Relaxed structures from a DFT study of O2 adsorbed on hydroxylated bixbyite Y2O3(111), with 3.1 bridging OH per nm²

They can include metastable forms and reference structures, such as a clean host or a free molecule. Learned potentials proposed many of the starting structures, and made any amorphous part.

A slab (H12O80Y48, net moment 2 μB), relaxed in r2SCAN+rVV10 with the first 49 atoms held:
140
Lattice="14.9658 0 0 -7.4829 12.9608 0 0 0 28" pbc="T T F"
H -1.825 3.313 5.002
H 5.525 9.718 5.001
H -3.696 12.884 5
H 0.259 6.599 5.153
H -1.896 9.438 5.152
H 1.629 9.884 5.155
O -1.912 3.443 5.949
O 5.454 9.578 5.948
O -3.539 12.895 5.947
O 0.044 6.606 6.089
O -1.782 9.615 6.089
O 1.737 9.692 6.09
O 3.625 6.319 6.573
O -3.821 6.657 6.573
O 0.195 12.936 6.573
O 10.947 0.073 6.771
O 9.253 3.142 6.771
O 2.075 3.438 6.77
O 5.58 3.372 6.772
O 7.615 6.438 6.772
O 9.425 9.44 6.77
Y -1.958 5.545 7.085
Y 3.656 8.487 7.086
Y -1.699 11.879 7.085
Y 3.739 2.058 7.239
Y 7.326 2.067 7.162
Y 11.31 2.204 7.24
Y 9.509 5.306 7.162
Y 5.612 5.577 7.162
Y 7.397 8.688 7.24
Y 1.765 5.472 7.426
Y -0.001 8.637 7.362
Y -3.624 8.691 7.426
Y 1.857 11.748 7.427
Y 0.221 2.395 7.503
Y -5.519 11.567 7.505
Y 5.295 11.95 7.504
O 1.839 0.818 7.775
O 13.335 1.179 7.775
O 7.274 10.954 7.776
O 5.481 0.798 8.087
O 11.531 4.343 8.086
O -0.264 4.528 8.118
O 5.435 7.81 8.087
O 3.69 10.464 8.118
O -3.429 10.92 8.118
O -1.657 7.545 8.301
O 1.773 7.75 8.301
O -0.12 10.617 8.302
O 7.572 2.315 9.308
O 5.702 5.242 9.309
O 9.173 5.395 9.308
O 11.026 1.927 9.478
O 3.64 2.444 9.478
O 7.78 8.581 9.478
O 2.045 5.157 9.643
O -4.038 8.606 9.644
O 1.992 12.15 9.644
O 0.229 2.147 9.733
O -5.736 11.684 9.735
O 5.505 12.08 9.734
Y 2.101 0.945 10.112
Y 13.093 1.342 10.111
Y 7.253 10.663 10.112
Y 5.616 1.343 10.188
Y 10.992 4.189 10.188
Y 5.839 7.421 10.189
Y 0.005 4.321 10.324
Y -3.74 10.79 10.325
Y 3.734 10.799 10.325
Y 7.482 4.317 10.36
Y 9.129 1.215 10.488
Y 3.971 4.442 10.488
Y 1.876 7.295 10.533
Y 9.346 7.294 10.487
Y -2.103 7.684 10.537
Y 0.225 10.937 10.536
O -0.223 6.485 10.912
O 1.976 9.519 10.911
O -1.752 9.905 10.91
O 4.025 0.023 11.01
O 12.93 3.47 11.01
O 5.492 9.458 11.01
O 7.185 0.066 11.186
O 11.317 6.188 11.188
O 3.944 6.703 11.189
O 5.784 3.23 11.393
O 9.273 3.39 11.393
O 7.389 6.331 11.393
O 13.182 0.864 12.351
O 1.642 1.107 12.351
O 7.622 10.98 12.351
O 0.272 4.12 12.531
O -4.046 10.659 12.534
O 3.774 11.132 12.532
O 9.534 0.827 12.588
O 3.434 4.287 12.588
O 9.479 7.838 12.585
O 1.644 7.463 12.845
O 0.197 10.657 12.836
O -1.838 7.801 12.851
Y -1.761 3.155 13.216
Y -0.204 6.238 13.152
Y 2.175 9.663 13.157
Y 5.626 9.853 13.216
Y -1.969 10.013 13.155
Y -3.868 12.902 13.216
Y 7.482 12.957 13.287
Y 3.656 6.431 13.423
Y -3.738 6.578 13.424
Y 0.084 12.905 13.419
Y 9.355 3.051 13.544
Y 5.45 3.329 13.545
Y 7.644 6.572 13.544
Y 11.318 0.143 13.572
Y 1.95 3.082 13.573
Y 9.179 9.724 13.573
O 7.348 2.192 13.924
O -2.063 5.195 13.877
O 9.392 5.263 13.924
O 5.708 5.498 13.925
O 4.01 8.571 13.876
O -1.949 12.147 13.878
O 3.81 1.968 14.097
O 11.354 2.311 14.098
O 7.283 8.671 14.096
O -0.049 2.031 14.563
O 5.745 11.899 14.563
O -5.699 11.982 14.563
O 1.869 5.225 14.694
O -3.913 8.713 14.7
O 2.021 11.956 14.694
O 0.472 8.663 15.395
H -0.283 2.042 15.495
O -0.595 9.235 15.508
H 5.852 11.691 15.495
H -5.572 12.178 15.495
H 1.783 5.356 15.641
H -3.743 8.728 15.646
H 1.955 11.822 15.643

A slab (H12O80Y48, net moment 2 μB), relaxed in r2SCAN+rVV10 with the first 49 atoms held:
140
Lattice="14.9658 0 0 -7.4829 12.9608 0 0 0 28" pbc="T T F"
H -1.825 3.313 5.002
H 5.525 9.718 5.001
H -3.696 12.884 5
H 0.259 6.599 5.153
H -1.896 9.438 5.152
H 1.629 9.884 5.155
O -1.912 3.443 5.949
O 5.454 9.578 5.948
O -3.539 12.895 5.947
O 0.044 6.606 6.089
O -1.782 9.615 6.089
O 1.737 9.692 6.09
O 3.625 6.319 6.573
O -3.821 6.657 6.573
O 0.195 12.936 6.573
O 10.947 0.073 6.771
O 9.253 3.142 6.771
O 2.075 3.438 6.77
O 5.58 3.372 6.772
O 7.615 6.438 6.772
O 9.425 9.44 6.77
Y -1.958 5.545 7.085
Y 3.656 8.487 7.086
Y -1.699 11.879 7.085
Y 3.739 2.058 7.239
Y 7.326 2.067 7.162
Y 11.31 2.204 7.24
Y 9.509 5.306 7.162
Y 5.612 5.577 7.162
Y 7.397 8.688 7.24
Y 1.765 5.472 7.426
Y -0.001 8.637 7.362
Y -3.624 8.691 7.426
Y 1.857 11.748 7.427
Y 0.221 2.395 7.503
Y -5.519 11.567 7.505
Y 5.295 11.95 7.504
O 1.839 0.818 7.775
O 13.335 1.179 7.775
O 7.274 10.954 7.776
O 5.481 0.798 8.087
O 11.531 4.343 8.086
O -0.264 4.528 8.118
O 5.435 7.81 8.087
O 3.69 10.464 8.118
O -3.429 10.92 8.118
O -1.657 7.545 8.301
O 1.773 7.75 8.301
O -0.12 10.617 8.302
O 7.572 2.313 9.308
O 5.704 5.241 9.308
O 9.174 5.396 9.309
O 11.026 1.926 9.478
O 3.641 2.443 9.478
O 7.782 8.581 9.478
O 2.046 5.155 9.643
O -4.038 8.606 9.643
O 1.991 12.149 9.644
O 0.229 2.147 9.733
O -5.736 11.684 9.734
O 5.505 12.08 9.734
Y 2.101 0.946 10.111
Y 13.094 1.342 10.111
Y 7.252 10.663 10.112
Y 5.617 1.341 10.189
Y 10.992 4.188 10.188
Y 5.84 7.42 10.188
Y 0.005 4.322 10.325
Y -3.741 10.79 10.324
Y 3.733 10.799 10.325
Y 7.483 4.317 10.36
Y 9.129 1.214 10.488
Y 3.973 4.441 10.488
Y 1.878 7.292 10.536
Y 9.346 7.295 10.488
Y -2.102 7.683 10.533
Y 0.225 10.934 10.537
O -0.225 6.485 10.911
O 1.973 9.52 10.91
O -1.754 9.906 10.912
O 4.025 0.022 11.01
O 12.93 3.47 11.009
O 5.492 9.458 11.01
O 7.185 0.061 11.189
O 11.318 6.188 11.189
O 3.949 6.7 11.187
O 5.785 3.229 11.393
O 9.273 3.39 11.393
O 7.39 6.331 11.393
O 13.182 0.864 12.35
O 1.642 1.108 12.35
O 7.623 10.979 12.351
O 0.272 4.121 12.532
O -4.048 10.659 12.532
O 3.773 11.13 12.534
O 9.533 0.827 12.586
O 3.434 4.285 12.588
O 9.48 7.838 12.588
O 1.649 7.456 12.837
O -1.84 7.799 12.845
O 0.193 10.647 12.85
Y -1.761 3.156 13.216
Y -0.2 6.24 13.157
Y 2.175 9.655 13.156
Y 5.627 9.854 13.216
Y -1.976 10.013 13.153
Y -3.867 12.902 13.216
Y 7.482 12.957 13.286
Y 3.652 6.431 13.419
Y -3.74 6.574 13.423
Y 0.084 12.903 13.424
Y 9.354 3.049 13.544
Y 5.45 3.328 13.544
Y 7.642 6.571 13.544
Y 11.317 0.144 13.573
Y 1.95 3.081 13.572
Y 9.179 9.725 13.573
O 7.346 2.19 13.924
O -2.064 5.196 13.876
O 9.392 5.263 13.925
O 5.709 5.496 13.924
O 4.013 8.569 13.877
O -1.95 12.144 13.878
O 3.809 1.967 14.098
O 11.353 2.312 14.096
O 7.284 8.672 14.097
O -0.049 2.03 14.562
O 5.746 11.899 14.562
O -5.698 11.983 14.562
O 1.862 5.226 14.693
O -3.892 8.722 14.695
O 2.022 11.983 14.699
O -0.238 8.245 15.386
H -0.283 2.039 15.494
O 0.799 8.867 15.507
H 5.855 11.692 15.494
H -5.574 12.182 15.494
H 1.779 5.349 15.643
H -3.735 8.731 15.643
H 1.951 11.829 15.645

A slab (H12O80Y48, net moment 2 μB), relaxed in r2SCAN+rVV10 with the first 49 atoms held:
140
Lattice="14.9658 0 0 -7.4829 12.9608 0 0 0 28" pbc="T T F"
H -1.825 3.313 5.002
H 5.525 9.718 5.001
H -3.696 12.884 5
H 0.259 6.599 5.153
H -1.896 9.438 5.152
H 1.629 9.884 5.155
O -1.912 3.443 5.949
O 5.454 9.578 5.948
O -3.539 12.895 5.947
O 0.044 6.606 6.089
O -1.782 9.615 6.089
O 1.737 9.692 6.09
O 3.625 6.319 6.573
O -3.821 6.657 6.573
O 0.195 12.936 6.573
O 10.947 0.073 6.771
O 9.253 3.142 6.771
O 2.075 3.438 6.77
O 5.58 3.372 6.772
O 7.615 6.438 6.772
O 9.425 9.44 6.77
Y -1.958 5.545 7.085
Y 3.656 8.487 7.086
Y -1.699 11.879 7.085
Y 3.739 2.058 7.239
Y 7.326 2.067 7.162
Y 11.31 2.204 7.24
Y 9.509 5.306 7.162
Y 5.612 5.577 7.162
Y 7.397 8.688 7.24
Y 1.765 5.472 7.426
Y -0.001 8.637 7.362
Y -3.624 8.691 7.426
Y 1.857 11.748 7.427
Y 0.221 2.395 7.503
Y -5.519 11.567 7.505
Y 5.295 11.95 7.504
O 1.839 0.818 7.775
O 13.335 1.179 7.775
O 7.274 10.954 7.776
O 5.481 0.798 8.087
O 11.531 4.343 8.086
O -0.264 4.528 8.118
O 5.435 7.81 8.087
O 3.69 10.464 8.118
O -3.429 10.92 8.118
O -1.657 7.545 8.301
O 1.773 7.75 8.301
O -0.12 10.617 8.302
O 7.572 2.312 9.308
O 5.703 5.242 9.308
O 9.174 5.397 9.309
O 11.025 1.926 9.478
O 3.641 2.444 9.477
O 7.781 8.581 9.479
O 2.045 5.157 9.643
O -4.038 8.606 9.644
O 1.99 12.149 9.644
O 0.228 2.147 9.732
O -5.737 11.684 9.734
O 5.505 12.081 9.734
Y 2.102 0.946 10.11
Y 13.093 1.343 10.111
Y 7.253 10.663 10.113
Y 5.617 1.341 10.189
Y 10.992 4.189 10.189
Y 5.839 7.42 10.189
Y 0.005 4.32 10.323
Y -3.743 10.791 10.324
Y 3.734 10.801 10.323
Y 7.483 4.316 10.358
Y 9.13 1.214 10.488
Y 3.973 4.442 10.487
Y 1.876 7.293 10.536
Y 9.346 7.296 10.49
Y -2.103 7.684 10.536
Y 0.224 10.934 10.537
O -0.224 6.485 10.909
O 1.974 9.52 10.91
O -1.754 9.907 10.911
O 4.025 0.021 11.007
O 12.931 3.47 11.009
O 5.49 9.459 11.007
O 7.186 0.059 11.19
O 11.317 6.189 11.19
O 3.944 6.703 11.189
O 5.786 3.229 11.392
O 9.274 3.39 11.393
O 7.39 6.33 11.392
O 13.182 0.864 12.349
O 1.642 1.109 12.346
O 7.623 10.977 12.352
O 0.273 4.12 12.53
O -4.052 10.659 12.532
O 3.775 11.132 12.53
O 9.535 0.826 12.587
O 3.435 4.286 12.585
O 9.479 7.84 12.591
O 1.64 7.463 12.855
O -1.835 7.803 12.853
O 0.195 10.643 12.856
Y -0.206 6.239 13.147
Y 2.178 9.658 13.148
Y -1.76 3.155 13.216
Y 5.623 9.856 13.212
Y -1.978 10.013 13.15
Y -3.867 12.904 13.214
Y -7.482 12.958 13.284
Y 3.653 6.431 13.424
Y -3.736 6.577 13.425
Y 0.084 12.903 13.425
Y 9.355 3.049 13.544
Y 5.45 3.328 13.544
Y 7.644 6.566 13.541
Y 11.319 0.144 13.574
Y 1.952 3.082 13.572
Y 9.181 9.725 13.583
O 7.348 2.19 13.924
O -2.064 5.194 13.875
O 9.393 5.262 13.925
O 5.709 5.496 13.925
O 4.013 8.571 13.875
O -1.95 12.146 13.874
O 3.811 1.968 14.095
O 11.354 2.311 14.097
O 7.276 8.666 14.09
O -0.048 2.03 14.561
O 5.75 11.896 14.563
O -5.692 11.998 14.554
O 1.881 5.213 14.699
O -3.891 8.724 14.695
O 2.025 11.977 14.699
H -0.28 2.037 15.493
H 5.866 11.69 15.494
H -5.571 12.193 15.487
H 1.795 5.339 15.647
H -3.754 8.741 15.645
H 1.96 11.839 15.648
O 8.506 9.694 16.517
O 7.674 10.433 16.987

A slab (H12O80Y48, net moment 2 μB), relaxed in r2SCAN+rVV10 with the first 49 atoms held:
140
Lattice="14.9658 0 0 -7.4829 12.9608 0 0 0 28" pbc="T T F"
H -1.825 3.313 5.002
H 5.525 9.718 5.001
H -3.696 12.884 5
H 0.259 6.599 5.153
H -1.896 9.438 5.152
H 1.629 9.884 5.155
O -1.912 3.443 5.949
O 5.454 9.578 5.948
O -3.539 12.895 5.947
O 0.044 6.606 6.089
O -1.782 9.615 6.089
O 1.737 9.692 6.09
O 3.625 6.319 6.573
O -3.821 6.657 6.573
O 0.195 12.936 6.573
O 10.947 0.073 6.771
O 9.253 3.142 6.771
O 2.075 3.438 6.77
O 5.58 3.372 6.772
O 7.615 6.438 6.772
O 9.425 9.44 6.77
Y -1.958 5.545 7.085
Y 3.656 8.487 7.086
Y -1.699 11.879 7.085
Y 3.739 2.058 7.239
Y 7.326 2.067 7.162
Y 11.31 2.204 7.24
Y 9.509 5.306 7.162
Y 5.612 5.577 7.162
Y 7.397 8.688 7.24
Y 1.765 5.472 7.426
Y -0.001 8.637 7.362
Y -3.624 8.691 7.426
Y 1.857 11.748 7.427
Y 0.221 2.395 7.503
Y -5.519 11.567 7.505
Y 5.295 11.95 7.504
O 1.839 0.818 7.775
O 13.335 1.179 7.775
O 7.274 10.954 7.776
O 5.481 0.798 8.087
O 11.531 4.343 8.086
O -0.264 4.528 8.118
O 5.435 7.81 8.087
O 3.69 10.464 8.118
O -3.429 10.92 8.118
O -1.657 7.545 8.301
O 1.773 7.75 8.301
O -0.12 10.617 8.302
O 7.572 2.313 9.308
O 5.703 5.242 9.308
O 9.172 5.395 9.308
O 11.026 1.925 9.478
O 3.641 2.444 9.477
O 7.78 8.581 9.478
O 2.045 5.156 9.643
O -4.04 8.606 9.643
O 1.991 12.149 9.643
O 0.229 2.148 9.733
O -5.736 11.684 9.734
O 5.505 12.081 9.734
Y 2.101 0.946 10.112
Y 13.094 1.343 10.111
Y 7.253 10.663 10.112
Y 5.616 1.342 10.189
Y 10.991 4.187 10.188
Y 5.839 7.421 10.189
Y 0.005 4.323 10.325
Y -3.74 10.79 10.325
Y 3.734 10.799 10.324
Y 7.482 4.317 10.36
Y 9.129 1.214 10.488
Y 3.972 4.442 10.487
Y 1.876 7.293 10.537
Y 9.345 7.294 10.487
Y -2.105 7.683 10.536
Y 0.224 10.933 10.534
O -0.223 6.486 10.909
O 1.974 9.521 10.912
O -1.753 9.908 10.911
O 4.025 0.023 11.01
O 12.93 3.47 11.01
O 5.492 9.458 11.01
O 7.185 0.06 11.189
O 11.313 6.185 11.186
O 3.945 6.702 11.188
O 5.785 3.229 11.393
O 9.273 3.389 11.393
O 7.39 6.331 11.393
O 13.182 0.865 12.35
O 1.642 1.107 12.35
O 7.623 10.979 12.351
O 0.271 4.123 12.534
O -4.048 10.659 12.532
O 3.775 11.131 12.531
O 9.533 0.826 12.588
O 3.434 4.285 12.585
O 9.479 7.839 12.588
O -1.848 7.798 12.837
O 0.194 10.649 12.845
O 1.642 7.463 12.85
Y -1.761 3.155 13.216
Y -0.208 6.245 13.154
Y 2.179 9.66 13.152
Y 5.627 9.853 13.217
Y -1.976 10.008 13.156
Y -3.867 12.902 13.216
Y 7.483 12.958 13.287
Y 3.651 6.43 13.423
Y -3.739 6.577 13.419
Y 0.082 12.907 13.423
Y 9.354 3.051 13.544
Y 5.449 3.33 13.544
Y 7.642 6.572 13.544
Y 11.317 0.143 13.573
Y 1.952 3.083 13.573
Y 9.179 9.726 13.572
O 7.347 2.19 13.925
O -2.066 5.195 13.878
O 9.39 5.263 13.924
O 5.708 5.498 13.924
O 4.011 8.572 13.878
O -1.949 12.144 13.876
O 3.811 1.967 14.096
O 11.353 2.311 14.096
O 7.284 8.673 14.098
O -0.048 2.03 14.563
O 5.745 11.899 14.563
O -5.698 11.983 14.563
O 1.891 5.211 14.7
O -3.886 8.729 14.693
O 2.02 11.964 14.694
O -0.225 9.019 15.399
H -0.28 2.042 15.495
O -0.196 7.809 15.516
H 5.853 11.692 15.495
H -5.573 12.182 15.494
H 1.793 5.353 15.645
H -3.736 8.739 15.642
H 1.949 11.823 15.642
